Relaxed structures from a DFT study of HNMe2 adsorbed on hydroxylated β-Ga2O3(010), with 5.8 terminal OH and 5.8 bridging OH per nm²

They can include metastable forms and reference structures, such as a clean host or a free molecule. Learned potentials proposed many of the starting structures, and made any amorphous part.

A slab (C2Ga48H39NO88), relaxed in r2SCAN+rVV10 with the first 64 atoms held:
178
Lattice="11.595 0 0 -2.9132 11.8541 0 0 0 33" pbc="T T F"
H 0.086 2.013 5
H 5.877 2.017 5.003
H 3.481 5.823 5.08
H 9.279 5.826 5.08
H 0.776 6.104 5.14
H 6.575 6.106 5.142
H 3.143 9.469 5.338
H 8.938 9.467 5.337
O 2.661 6.245 5.365
O 8.458 6.245 5.366
O -0.102 5.953 5.536
O 5.697 5.956 5.538
O 2.764 10.25 5.752
O 8.56 10.249 5.751
O -0.211 1.915 5.909
O 5.583 1.913 5.912
H -0.789 7.461 6.334
H 5.008 7.463 6.335
H 4.661 0.448 6.402
H 10.461 0.448 6.402
H -1.98 11.414 6.382
H 3.818 11.414 6.382
H 4.384 3.201 6.571
H 10.173 3.206 6.567
Ga 0.117 4.928 7.009
Ga 5.914 4.929 7.009
Ga 2.827 6.977 6.999
Ga 8.624 6.977 7
O 1.466 0.061 7.066
O 7.263 0.061 7.067
O -1.32 7.886 7.054
O 4.476 7.888 7.054
O 1.3 11.826 7.138
O 7.098 11.827 7.137
O 1.547 3.789 7.156
O 7.344 3.789 7.156
O 4.306 3.982 7.152
O 10.102 3.982 7.155
O 1.374 8.075 7.207
O 7.172 8.075 7.207
Ga 1.709 9.922 7.244
Ga 7.506 9.922 7.244
Ga 1.116 1.959 7.26
Ga 6.912 1.959 7.261
Ga 2.921 4.041 8.534
Ga 8.717 4.042 8.535
Ga 4.236 1.048 8.644
Ga 10.034 1.049 8.644
O 2.686 2.036 8.598
O 8.483 2.036 8.598
O 0.06 5.902 8.586
O 5.857 5.903 8.587
O 2.857 5.961 8.554
O 8.654 5.961 8.554
Ga -0.029 7.827 8.558
Ga 5.768 7.827 8.558
O 0.17 9.835 8.603
O 5.967 9.835 8.604
Ga -1.381 10.825 8.586
Ga 4.416 10.825 8.587
O 2.834 9.941 8.747
O 8.632 9.941 8.747
O 0.025 1.931 8.768
O 5.823 1.93 8.769
O 4.15 3.982 10.047
O 9.951 3.98 10.049
O -1.285 7.879 10.044
O 1.541 3.853 10.128
O 7.341 3.852 10.132
Ga -0.035 4.849 10.081
Ga 5.763 4.843 10.071
Ga 2.91 7.004 10.076
Ga 8.694 7.012 10.062
O 4.515 7.881 10.06
O 1.336 8.011 10.144
O 7.126 8.013 10.143
O 4.278 0.044 10.187
O 10.069 0.04 10.179
Ga 1.329 1.871 10.209
Ga 7.125 1.872 10.218
Ga 1.554 9.989 10.218
Ga 7.341 9.979 10.21
O -1.402 11.813 10.153
O 4.39 11.815 10.158
O 2.77 2.055 11.641
O 8.568 2.063 11.649
Ga 8.785 4.048 11.562
Ga 2.975 4.057 11.555
O 0.051 5.898 11.596
O 5.852 5.898 11.575
O 2.828 5.976 11.601
O 8.629 5.966 11.579
Ga -0.109 7.812 11.567
Ga 5.657 7.816 11.627
O 5.883 9.807 11.645
Ga 4.353 1.068 11.724
Ga 10.139 1.062 11.71
O 0.157 1.929 11.728
O 5.965 1.933 11.738
O 0.102 9.795 11.652
O 8.498 9.935 11.744
Ga -1.479 10.793 11.694
Ga 4.316 10.815 11.715
O 2.71 9.933 11.76
O 4.276 3.974 12.996
O 10.078 3.985 13.013
O -1.39 7.874 13.021
O 1.625 3.901 13.133
Ga 0.066 4.878 13.122
Ga 5.852 4.887 13.087
Ga 8.608 7.009 13.087
O 4.441 7.83 13.111
O 4.271 0.04 13.25
O 10.069 0.04 13.237
Ga 1.414 1.896 13.201
Ga 7.21 1.905 13.248
O 7.421 3.911 13.175
Ga 2.848 6.967 13.158
O 1.268 7.95 13.206
O 7.049 7.958 13.17
Ga 1.446 9.963 13.245
Ga 7.2 9.953 13.217
O -1.424 11.822 13.23
O 4.349 11.844 13.255
Ga 3.167 3.993 14.497
Ga 8.969 4.012 14.52
Ga -0.281 7.85 14.535
O 2.753 2.155 14.62
O 8.601 2.162 14.611
O 0.033 5.93 14.648
O 5.801 5.881 14.632
O 8.625 5.933 14.605
O 0.039 9.716 14.605
O 5.812 9.729 14.565
O 0.086 2.006 14.689
O 5.83 1.962 14.661
O 2.793 5.851 14.663
Ga 5.578 7.832 14.748
O 8.509 9.921 14.741
Ga 4.203 1.047 14.801
Ga 10.047 1.063 14.772
O 2.719 9.951 14.797
Ga -1.421 10.801 14.773
Ga 4.39 10.834 14.809
H 5.76 2.744 15.237
H 5.33 5.354 15.324
H 3.317 6.418 15.343
H 9.137 6.359 15.328
H 0.646 1.719 15.434
H -0.459 5.468 15.372
H 7.977 10.38 15.429
H 2.178 10.412 15.487
O 4.466 3.997 15.888
O 4.109 7.591 15.937
H 3.501 8.341 15.893
O -1.364 7.637 16.03
O 9.955 4.311 16.056
H 7.854 7.964 16.073
O 4.371 0.024 16.284
O 10.235 0.115 16.307
O -1.398 11.749 16.323
N 6.913 7.789 16.431
O 4.603 11.604 16.428
H 10.259 3.519 16.507
H 7.291 5.713 16.553
H -1.375 8.388 16.629
H 9.332 0.02 16.67
H 6.739 0.252 16.698
H 0.584 11.748 16.685
H -2.281 11.765 16.722
H 4.133 3.969 16.788
H 6.568 9.827 16.861
C 6.932 6.518 17.182
C 6.578 8.875 17.375
H 5.915 6.305 17.511
H 5.58 8.687 17.77
H 7.581 6.605 18.058
H 7.296 8.902 18.199

A slab (C2Ga48H39NO88), relaxed in r2SCAN+rVV10 with the first 64 atoms held:
178
Lattice="11.595 0 0 -2.9132 11.8541 0 0 0 33" pbc="T T F"
H 0.086 2.013 5
H 5.877 2.017 5.003
H 3.481 5.823 5.08
H 9.279 5.826 5.08
H 0.776 6.104 5.14
H 6.575 6.106 5.142
H 3.143 9.469 5.338
H 8.938 9.467 5.337
O 2.661 6.245 5.365
O 8.458 6.245 5.366
O -0.102 5.953 5.536
O 5.697 5.956 5.538
O 2.764 10.25 5.752
O 8.56 10.249 5.751
O -0.211 1.915 5.909
O 5.583 1.913 5.912
H -0.789 7.461 6.334
H 5.008 7.463 6.335
H 4.661 0.448 6.402
H 10.461 0.448 6.402
H -1.98 11.414 6.382
H 3.818 11.414 6.382
H 4.384 3.201 6.571
H 10.173 3.206 6.567
Ga 0.117 4.928 7.009
Ga 5.914 4.929 7.009
Ga 2.827 6.977 6.999
Ga 8.624 6.977 7
O 1.466 0.061 7.066
O 7.263 0.061 7.067
O -1.32 7.886 7.054
O 4.476 7.888 7.054
O 1.3 11.826 7.138
O 7.098 11.827 7.137
O 1.547 3.789 7.156
O 7.344 3.789 7.156
O 4.306 3.982 7.152
O 10.102 3.982 7.155
O 1.374 8.075 7.207
O 7.172 8.075 7.207
Ga 1.709 9.922 7.244
Ga 7.506 9.922 7.244
Ga 1.116 1.959 7.26
Ga 6.912 1.959 7.261
Ga 2.921 4.041 8.534
Ga 8.717 4.042 8.535
Ga 4.236 1.048 8.644
Ga 10.034 1.049 8.644
O 2.686 2.036 8.598
O 8.483 2.036 8.598
O 0.06 5.902 8.586
O 5.857 5.903 8.587
O 2.857 5.961 8.554
O 8.654 5.961 8.554
Ga -0.029 7.827 8.558
Ga 5.768 7.827 8.558
O 0.17 9.835 8.603
O 5.967 9.835 8.604
Ga -1.381 10.825 8.586
Ga 4.416 10.825 8.587
O 2.834 9.941 8.747
O 8.632 9.941 8.747
O 0.025 1.931 8.768
O 5.823 1.93 8.769
O 4.15 3.978 10.047
O 9.947 3.979 10.044
O -1.293 7.881 10.04
O 4.503 7.879 10.04
O 1.541 3.847 10.135
O 7.338 3.847 10.132
Ga -0.036 4.838 10.07
Ga 5.762 4.838 10.069
Ga 2.896 7.001 10.074
Ga 8.695 7.003 10.073
O 1.331 8.015 10.139
O 7.127 8.015 10.14
O 4.275 0.048 10.189
O 10.074 0.046 10.187
Ga 1.33 1.869 10.222
Ga 7.127 1.868 10.22
Ga 1.55 9.992 10.212
Ga 7.348 9.991 10.212
O -1.401 11.814 10.157
O 4.396 11.813 10.157
Ga 2.985 4.04 11.563
Ga 8.78 4.043 11.559
O 0.053 5.904 11.569
O 5.846 5.902 11.57
O 2.817 5.958 11.595
O 8.611 5.962 11.592
Ga -0.127 7.819 11.566
Ga 5.669 7.817 11.564
O 0.09 9.801 11.649
Ga 4.353 1.064 11.734
Ga 10.151 1.064 11.729
O 0.174 1.917 11.746
O 5.97 1.921 11.744
O 2.776 2.06 11.661
O 8.573 2.056 11.654
O 5.888 9.798 11.65
O 2.708 9.94 11.745
O 8.507 9.939 11.746
Ga -1.478 10.816 11.714
Ga 4.32 10.813 11.712
O 4.295 4.007 13.003
O 10.097 4.003 12.977
O -1.413 7.846 13.021
O 4.385 7.846 13.023
Ga 0.082 4.899 13.092
Ga 5.886 4.888 13.086
Ga 2.8 6.957 13.139
Ga 8.601 6.952 13.141
O 10.062 0.023 13.246
O 1.636 3.909 13.177
O 7.442 3.908 13.165
O 1.245 7.942 13.16
O 7.047 7.944 13.167
Ga 1.44 9.954 13.227
Ga 7.242 9.952 13.229
O 4.267 0.029 13.254
Ga 1.402 1.899 13.27
Ga 7.213 1.9 13.256
O -1.438 11.829 13.268
O 4.36 11.826 13.265
Ga 3.208 3.993 14.514
Ga 9.045 3.991 14.517
Ga -0.3 7.845 14.535
Ga 5.506 7.845 14.53
O 5.828 1.972 14.648
O 2.789 2.161 14.636
O 8.588 2.158 14.623
O 5.91 5.948 14.609
O 0.106 5.954 14.616
O 0.045 9.692 14.587
O 5.844 9.695 14.59
O 0.029 1.961 14.672
O 2.862 5.888 14.679
O 8.663 5.881 14.674
O 2.737 9.875 14.735
O 8.54 9.898 14.745
Ga 4.22 1.024 14.817
Ga 10.017 1.017 14.804
Ga -1.398 10.798 14.807
Ga 4.384 10.787 14.798
H -0.145 2.811 15.15
H 5.746 2.764 15.212
H -0.331 5.449 15.349
H 5.457 5.462 15.337
H 3.396 6.393 15.36
H 9.188 6.38 15.365
H 2.205 10.291 15.454
H 8.007 10.292 15.472
O 10.379 4.034 15.82
O 4.537 4.041 15.867
O -1.358 7.534 16.026
O 4.456 7.518 16.026
O 10.169 0.021 16.312
O 1.541 11.852 16.287
H -1.747 8.319 16.421
H 4.065 8.301 16.425
O -1.218 11.528 16.442
O 4.522 11.505 16.445
H 6.357 11.647 16.616
H 6.589 0.017 16.735
H 0.918 0.186 16.693
H 10.111 3.572 16.676
H 0.664 11.687 16.677
H 4.237 4.006 16.778
H 7.692 2.316 17.043
H 9.806 1.673 17.755
N 9.537 2.631 17.972
C 8.079 2.732 17.975
H 7.792 3.785 18.043
H 7.617 2.197 18.816
H -0.382 2.899 19.196
C 10.134 3.045 19.236
H 9.94 4.108 19.394
H 9.735 2.493 20.098
